Relaxed structures from a DFT study of the aqueous equilibrium [Sr(H2O)9]²⁺ + C4H4O6²⁻ ⇌ [Sr(C4H4O6)(H2O)6] + 3 H2O; ligand, in any protonation state: L-tartrate

They can include metastable forms and fragments. Learned potentials proposed many of the starting structures.

A dissolved species (4 C, 16 H, 12 O and 1 Sr atoms, singlet), relaxed in B3LYP-D4 in a continuum of water:
33
pbc="F F F"
Sr -0.177 -0.081 -1.272
O 1.344 0.714 0.671
C 1.62 0.019 1.687
O 2.308 -1.037 1.689
C 1.031 0.46 3.036
O 1.846 0.024 4.11
C -0.42 -0.073 3.23
O -0.994 0.513 4.386
C -1.291 0.189 1.992
O -1.215 -0.63 1.037
O -1.993 1.236 2.006
H 0.989 1.559 3.065
H -0.356 -1.159 3.394
O 0.727 -1.236 -3.471
O -1.387 0.869 -3.432
O -2.04 -1.869 -1.686
O -1.795 1.892 -0.624
O 1.4 1.801 -2.164
O 1.329 -2.146 -0.603
H -2.05 -2.421 -2.482
H 1.501 -1.819 -3.447
H 1.981 -2.501 -1.224
H -2.213 1.356 -3.286
H -1.985 1.787 0.342
H 2.241 1.988 -1.72
H 2.255 -0.811 3.818
H -1.484 1.297 4.077
H 1.56 1.984 -3.102
H -2.311 -2.459 -0.966
H 1.844 -1.862 0.193
H 0.826 -0.726 -4.29
H -1.535 2.818 -0.743
H -1.554 0.327 -4.219

A dissolved species (4 C, 14 H, 11 O and 1 Sr atoms, singlet), relaxed in B3LYP-D4 in a continuum of water:
30
pbc="F F F"
Sr 0.927 1.152 -0.283
O -0.181 -0.914 -1.286
C -1.413 -1.156 -1.147
O -2.351 -0.467 -1.627
C -1.801 -2.363 -0.281
O -3.075 -2.865 -0.648
C -1.79 -2.018 1.239
O -1.905 -3.208 2
C -0.533 -1.229 1.637
O 0.441 -1.892 2.083
O -0.547 0.02 1.452
H -1.062 -3.162 -0.444
H -2.674 -1.397 1.445
O 2.952 2.758 -0.261
O 2.5 -0.505 0.95
O 2.154 0.815 -2.527
O -1.138 1.989 -1.623
O 0.327 3.106 1.294
H -3.585 -2.102 -0.977
H -0.995 -3.499 2.193
H 3.776 2.632 -0.755
H 3.178 3.36 0.464
H 1.899 -1.057 1.511
H 3.218 -0.215 1.533
H 3.034 1.143 -2.768
H 2.005 0.041 -3.092
H -1.704 1.184 -1.741
H -1.732 2.687 -1.309
H -0.487 3.128 1.821
H 0.562 4.035 1.148

A dissolved species (4 C, 14 H, 11 O and 1 Sr atoms, singlet), relaxed in B3LYP-D4 in a continuum of water:
30
pbc="F F F"
Sr -0.273 -0.055 -1.473
O 1.295 0.714 0.396
C 1.637 -0.045 1.345
O 2.339 -1.085 1.235
C 1.11 0.294 2.748
O 1.963 -0.23 3.751
C -0.341 -0.234 2.964
O -0.863 0.286 4.175
C -1.254 0.109 1.777
O -1.241 -0.676 0.787
O -1.922 1.172 1.857
H 1.085 1.388 2.86
H -0.285 -1.328 3.062
O -1.437 0.537 -3.726
O -1.541 -2.153 -2.296
O -1.848 1.892 -0.782
O 1.502 1.313 -2.727
O 1.465 -1.985 -1.189
H -1.494 -3.001 -1.827
H 2.136 -2.175 -1.862
H -1.423 1.428 -4.107
H -1.656 2.832 -0.916
H 2.377 1.538 -2.376
H 2.36 -1.037 3.377
H -1.323 1.113 3.945
H 1.532 1.542 -3.668
H -2.437 -2.118 -2.665
H 1.966 -1.752 -0.367
H -2.002 1.78 0.19
H -1.426 -0.062 -4.489

A dissolved species (4 C, 14 H, 11 O and 1 Sr atoms, singlet), relaxed in B3LYP-D4 in a continuum of water:
30
pbc="F F F"
Sr 0.083 -0.957 0.188
O -0.669 0.384 2.249
C -0.854 1.629 2.103
O -0.839 2.49 3.011
C -1.073 2.134 0.654
O -1.563 1.098 -0.198
C 0.259 2.602 0.065
O 1.189 1.521 0.135
C 0.094 3.092 -1.395
O 0.755 2.466 -2.275
O -0.657 4.073 -1.587
H -1.769 2.985 0.673
H 0.622 3.454 0.664
O 0.384 -0.273 -2.309
O -2.273 -1.948 -0.217
O 2.654 -1.196 0.403
O 0.508 -3.285 -0.95
O 0.245 -2.61 2.187
H 1.03 -0.698 -2.892
H 3.285 -0.586 -0.008
H -0.167 -3.699 -1.51
H -3.087 -1.441 -0.074
H -0.19 -2.453 3.04
H 1.715 1.568 -0.685
H 0.545 0.698 -2.394
H 0.315 -3.573 2.109
H -2.525 -2.875 -0.087
H 3.124 -2.041 0.473
H -2.488 0.911 0.023
H 1.349 -3.473 -1.396

A dissolved species (4 C, 16 H, 12 O and 1 Sr atoms, singlet), relaxed in B3LYP-D4 in a continuum of water:
33
pbc="F F F"
Sr 0.751 0.81 -1.072
O 0.317 0.843 1.388
C -0.649 0.605 2.17
O -0.96 1.272 3.183
C -1.516 -0.624 1.842
O -2.662 -0.668 2.669
C -0.687 -1.92 1.967
O -0.297 -2.149 3.307
C -1.477 -3.123 1.413
O -1.734 -3.116 0.175
O -1.807 -4.012 2.234
H -1.829 -0.53 0.79
H 0.211 -1.802 1.338
O 0.711 3.356 -0.528
O 2.208 -0.545 -2.783
O -0.337 -1.482 -1.415
O 3.126 0.821 -0.06
O 0.971 2.135 -3.287
O -1.777 1.375 -1.325
H -2.513 0.016 3.351
H -0.784 -2.952 3.579
H 1.119 4.056 -1.062
H 0.734 3.685 0.384
H 2.516 -1.439 -2.567
H 2.954 -0.13 -3.243
H -0.084 -2.035 -2.168
H -0.879 -2.071 -0.816
H 3.96 0.81 -0.554
H 3.339 1.23 0.793
H 0.561 2.995 -3.466
H 1.095 1.724 -4.156
H -2.434 0.685 -1.145
H -2.148 2.182 -0.935

A dissolved species (4 C, 14 H, 11 O and 1 Sr atoms, singlet), relaxed in B3LYP-D4 in a continuum of water:
30
pbc="F F F"
Sr 0.064 -0.957 0.179
O -0.722 0.367 2.24
C -0.889 1.615 2.106
O -0.887 2.464 3.024
C -1.066 2.142 0.658
O -1.546 1.123 -0.22
C 0.286 2.602 0.109
O 1.202 1.509 0.189
C 0.163 3.111 -1.348
O 0.837 2.486 -2.22
O -0.57 4.104 -1.546
H -1.752 3 0.671
H 0.644 3.442 0.728
O 0.45 -0.248 -2.297
O -2.292 -1.917 -0.288
O 2.627 -1.244 0.447
O 0.471 -3.278 -0.984
O 0.18 -2.631 2.164
H 1.118 -0.669 -2.858
H 3.271 -0.688 -0.017
H -0.168 -3.641 -1.617
H -3.109 -1.405 -0.194
H 0.238 -3.595 2.077
H 1.747 1.56 -0.619
H 0.617 0.723 -2.366
H -0.279 -2.477 3.004
H -2.56 -2.844 -0.194
H 3.063 -2.104 0.552
H -2.478 0.944 -0.024
H 1.34 -3.494 -1.358

A dissolved species (4 C, 14 H, 11 O and 1 Sr atoms, singlet), relaxed in B3LYP-D4 in a continuum of water:
30
pbc="F F F"
Sr -0.949 -0.115 -0.085
O 4.367 0.477 -0.63
C 3.378 -0.262 -0.434
O 3.031 -1.257 -1.135
C 2.501 0.049 0.805
O 1.445 -0.901 0.939
C 1.883 1.446 0.72
O 1.129 1.495 -0.492
C 0.987 1.693 1.961
O 1.555 2.072 3.008
O -0.25 1.454 1.825
H 3.156 0.016 1.691
H 2.691 2.191 0.707
O -1.642 1.523 -1.98
O -3.161 0.84 0.884
O -1.309 -2.148 1.472
O -2.786 -1.547 -1.288
O 0.408 -1.271 -1.982
H 1.723 -1.692 0.441
H 0.867 2.411 -0.672
H -1.158 1.57 -2.819
H -2.563 1.722 -2.208
H -3.219 1.277 1.748
H -4.056 0.515 0.702
H -2.161 -2.554 1.694
H -0.733 -2.327 2.231
H -3.549 -1.93 -0.827
H -3.126 -1.287 -2.158
H 1.367 -1.332 -1.751
H 0.174 -2.128 -2.367

A dissolved species (4 C, 16 H, 12 O and 1 Sr atoms, singlet), relaxed in B3LYP-D4 in a continuum of water:
33
pbc="F F F"
Sr 0.775 -0.399 -0.133
O -3.893 2.086 1.078
C -3.272 1.075 0.687
O -3.304 -0.077 1.214
C -2.398 1.228 -0.582
O -1.801 -0.014 -0.947
C -1.282 2.255 -0.376
O -0.497 1.795 0.724
C -0.44 2.37 -1.672
O 0.6 1.653 -1.736
O -0.873 3.132 -2.566
H -3.054 1.589 -1.393
H -1.735 3.232 -0.154
O 1.686 -1.101 -2.493
O 2.433 -2.346 0.515
O 3.187 0.683 -0.103
O 1.472 0.176 2.419
O -0.35 -2.704 -0.804
O -0.884 -1.176 1.88
H -2.323 -0.708 -0.503
H 0.101 2.502 1.011
H 1.947 -0.396 -3.107
H 2.356 -1.792 -2.607
H 2.105 -3.229 0.741
H 3.2 -2.208 1.092
H 3.45 1.115 0.724
H 3.395 1.331 -0.794
H 2.211 -0.279 2.847
H 0.669 -0.275 2.743
H 0.126 -3.362 -1.334
H -0.811 -3.218 -0.124
H -1.788 -0.821 1.688
H -1.009 -2.118 2.067

A dissolved species (4 C, 18 H, 13 O and 1 Sr atoms, singlet), relaxed in B3LYP-D4 in a continuum of water:
36
pbc="F F F"
Sr 0.693 -0.94 -0.286
O 0.652 1.661 -0.257
C 0.217 2.365 0.697
O 0.714 2.407 1.853
C -1.052 3.178 0.407
O -1.104 4.32 1.244
C -2.334 2.321 0.61
O -3.467 3.083 0.225
C -2.248 1.006 -0.176
O -2.702 1.015 -1.351
O -1.683 0.027 0.383
H -1.022 3.479 -0.654
H -2.432 2.099 1.683
O -0.863 -2.997 -0.928
O 3.276 -0.147 -0.561
O 2.053 0.075 1.889
O -0.489 -1.815 2.026
O 2.014 -3.034 0.657
O -0.566 -0.261 -2.53
O 1.863 -2.107 -2.38
H 2.075 -3.137 1.619
H -0.773 -0.956 -3.172
H -1.262 -3.006 -1.812
H 1.638 0.973 2.003
H 3.314 0.005 0.404
H 1.402 -2.862 -2.776
H -0.862 -2.709 2.037
H -3.588 2.939 -0.731
H -1.922 4.8 1.04
H 2.905 -3.23 0.331
H -0.544 -3.902 -0.792
H -1.435 0.128 -2.27
H 3.963 -0.805 -0.745
H 2.784 -2.397 -2.297
H -1.249 -1.23 1.848
H 2.033 -0.346 2.76

A dissolved species (4 C, 12 H, 10 O and 1 Sr atoms, singlet), relaxed in B3LYP-D4 in a continuum of water:
27
pbc="F F F"
Sr -0.547 -0.644 -0.899
O 0.743 -2.141 0.679
C 1.292 -1.594 1.684
O 2.246 -2.054 2.344
C 0.755 -0.2 2.088
O -0.604 -0.113 1.651
C 1.614 0.886 1.419
O 1.616 0.645 0.011
C 1.105 2.313 1.742
O 0.752 3.024 0.756
O 1.096 2.652 2.945
H 0.821 -0.088 3.179
H 2.639 0.806 1.82
O -1.037 1.89 -0.999
O -3.052 -0.917 -0.467
O 0.872 -0.297 -2.999
O -1.176 -2.653 -2.37
H -1.043 0.646 2.067
H 1.69 1.516 -0.42
H -1.919 2.265 -0.864
H -0.44 2.374 -0.375
H -3.708 -1.24 -1.105
H -3.558 -0.408 0.185
H 0.687 -0.634 -3.889
H 1.531 0.404 -3.12
H -1.823 -3.328 -2.111
H -0.552 -3.112 -2.954

A dissolved species with 12 outer waters (4 C, 40 H, 24 O and 1 Sr atoms, singlet), relaxed in B3LYP-D4 in a continuum of water:
69
pbc="F F F"
Sr -0.059 -0.211 0.332
O 1.89 0.548 1.983
C 2.244 -0.149 2.981
O 2.856 -1.244 2.918
C 1.874 0.36 4.382
O 2.833 -0.063 5.336
C 0.456 -0.115 4.816
O 0.098 0.511 6.035
C -0.587 0.17 3.726
O -0.681 -0.656 2.778
O -1.244 1.239 3.841
H 1.871 1.46 4.373
H 0.505 -1.201 4.989
O 0.682 -1.111 -2.101
O -1.868 0.396 -1.514
O -1.702 -2.28 0.205
O -1.563 1.784 1.197
O 1.228 1.774 -0.912
O 1.658 -2.258 0.695
H -1.744 -2.545 -0.746
H 1.626 -1.386 -2.035
H 2.287 -2.25 -0.063
H -2.743 0.478 -1.059
H -1.515 1.775 2.184
H 2.185 1.645 -0.741
H 3.129 -0.948 5.059
H -0.426 1.296 5.791
H 1.129 1.678 -1.889
H -1.27 -3.044 0.661
H 2.204 -1.992 1.477
H 0.682 -0.352 -2.726
H -1.227 2.651 0.869
H -1.989 -0.262 -2.216
O 3.274 -1.661 -1.439
H 3.59 -0.823 -1.032
H 4.048 -2.094 -1.865
O -0.977 2.832 -4.743
H -1.51 2.988 -3.922
H -1.577 2.38 -5.355
O -2.118 3.054 -2.292
H -3.082 3.153 -2.103
H -1.94 2.111 -2.066
O -0.457 3.884 -0.2
H -1.084 3.747 -0.947
H 0.275 3.262 -0.415
O -4.117 -1.537 1.252
H -3.269 -1.88 0.872
H -4.805 -2.13 0.917
O -0.131 -4.179 1.409
H -0.03 -5.005 0.913
H 0.627 -3.61 1.129
O -3.952 0.963 0.139
H -3.191 1.335 0.646
H -4.141 0.087 0.557
O -4.78 3.021 -1.5
H -5.394 2.717 -2.185
H -4.635 2.237 -0.919
O 0.887 1.219 -3.596
H 1.691 1.263 -4.135
H 0.213 1.772 -4.071
O -1.379 -2.874 -2.46
H -2.001 -2.502 -3.104
H -0.603 -2.261 -2.461
O 3.687 0.741 -0.086
H 3.172 0.62 0.75
H 4.518 1.166 0.17
O 5.441 -2.883 -2.642
H 5.633 -3.756 -2.264
H 5.296 -3.056 -3.586

A dissolved species with 12 outer waters (4 C, 38 H, 23 O and 1 Sr atoms, singlet), relaxed in B3LYP-D4 in a continuum of water:
66
pbc="F F F"
Sr -0.471 0.157 0.222
O 4.956 0.175 0.296
C 3.849 -0.402 0.445
O 3.468 -1.436 -0.167
C 2.875 0.22 1.466
O 1.724 -0.6 1.655
C 2.391 1.607 0.997
O 1.689 1.494 -0.229
C 1.45 2.19 2.073
O 1.969 2.785 3.04
O 0.206 1.978 1.912
H 3.421 0.34 2.417
H 3.263 2.268 0.895
O -1.46 2.266 -1.066
O -2.751 0.521 1.492
O -0.965 -2.154 1.35
O -2.029 -0.719 -1.793
O 0.971 -1.486 -1.285
H 1.96 -1.5 1.371
H 2.318 1.568 -1.004
H -2.08 2 -1.762
H -2.019 2.759 -0.408
H -2.736 0.269 2.453
H -3.51 0.05 1.116
H -1.927 -2.387 1.357
H -0.55 -2.875 0.829
H -2.832 -0.211 -1.989
H -1.468 -0.655 -2.606
H 1.895 -1.469 -0.932
H 0.657 -2.409 -1.145
O -0.159 -3.912 -0.651
H -1.069 -3.909 -1.033
H 0.185 -4.812 -0.751
O -0.01 -0.592 -3.636
H 0.515 -0.979 -2.89
H 0.034 -1.24 -4.355
O 5.546 0.199 -2.348
H 5.423 -0.688 -2.718
H 5.432 0.084 -1.369
O 3.279 1.831 -2.311
H 2.678 1.741 -3.089
H 4.028 1.208 -2.445
O 0.256 3.789 -2.608
H -0.358 3.307 -2.005
H -0.295 4.457 -3.042
O -2.711 -3.345 -1.45
H -2.51 -2.4 -1.669
H -3.202 -3.699 -2.207
O -1.361 2.495 4.126
H -1.818 1.636 4.228
H -0.785 2.36 3.335
O -2.524 -0.093 4.111
H -3.289 -0.451 4.585
H -1.808 -0.779 4.177
O -2.964 3.242 0.967
H -3.872 3.499 0.748
H -3.026 2.31 1.283
O 1.316 1.805 -4.235
H 0.811 0.982 -4.051
H 0.859 2.513 -3.723
O -3.577 -2.945 1.135
H -3.444 -3.139 0.177
H -4.221 -2.221 1.159
O -0.464 -1.85 4.02
H -0.601 -2.694 4.476
H -0.558 -2.056 3.057

A dissolved species with 12 outer waters (4 C, 42 H, 25 O and 1 Sr atoms, singlet), relaxed in B3LYP-D4 in a continuum of water:
72
pbc="F F F"
Sr -0.386 0.137 -0.596
O -0.494 2.708 -0.362
C -0.87 3.509 0.544
O -0.261 3.732 1.618
C -2.2 4.225 0.282
O -2.265 5.427 1.028
C -3.416 3.328 0.642
O -4.609 4.048 0.373
C -3.389 2.002 -0.133
O -3.994 1.976 -1.234
O -2.739 1.042 0.371
H -2.254 4.441 -0.8
H -3.387 3.122 1.721
O -1.738 -2.129 -1.099
O 2.126 1.075 -0.276
O 1.377 1.697 2.319
O -0.475 -0.359 1.968
O 1.346 -1.905 -0.044
O -1.941 0.787 -2.631
O 0.736 -0.503 -2.923
H 1.446 -2.014 0.934
H -2.132 0.028 -3.21
H -1.808 -2.173 -2.079
H 0.857 2.513 2.09
H 2.097 1.315 0.679
H 1.57 -1.005 -3.041
H 0.119 -1.081 2.291
H -4.844 3.859 -0.554
H -3.141 5.816 0.875
H 2.255 -1.708 -0.363
H -1.248 -2.941 -0.839
H -2.806 1.112 -2.295
H 2.835 0.409 -0.391
H 0.857 0.316 -3.471
H -1.354 -0.557 2.374
H 0.69 0.994 2.36
O -2.91 -1.164 2.982
H -2.781 -2.012 3.433
H -3.328 -1.392 2.114
O -3.932 -1.426 0.439
H -3.653 -0.484 0.351
H -3.256 -1.876 -0.115
O -0.047 -4.181 -0.276
H 0.234 -4.821 -0.947
H 0.612 -3.438 -0.309
O 3.167 -1.828 -3.449
H 3.132 -2.787 -3.593
H 3.603 -1.468 -4.238
O 3.007 1.201 4.438
H 3.855 1.641 4.275
H 2.431 1.46 3.673
O 3.827 -1.037 -0.923
H 3.764 -1.328 -1.862
H 4.65 -1.408 -0.572
O 3.203 -1.534 4.438
H 4.098 -1.765 4.148
H 3.178 -0.543 4.432
O 0.203 -4.8 2.419
H 0.107 -4.701 1.442
H 0.792 -5.56 2.539
O 1.702 3.202 -1.979
H 2.093 2.477 -1.439
H 0.831 3.293 -1.538
O -1.522 -1.758 -3.835
H -1.469 -2.34 -4.607
H -0.61 -1.41 -3.677
O 1.047 1.851 -4.254
H 1.32 2.401 -3.473
H 1.805 1.874 -4.857
O 1.291 -2.278 2.643
H 1.999 -2.089 3.307
H 0.997 -3.214 2.736
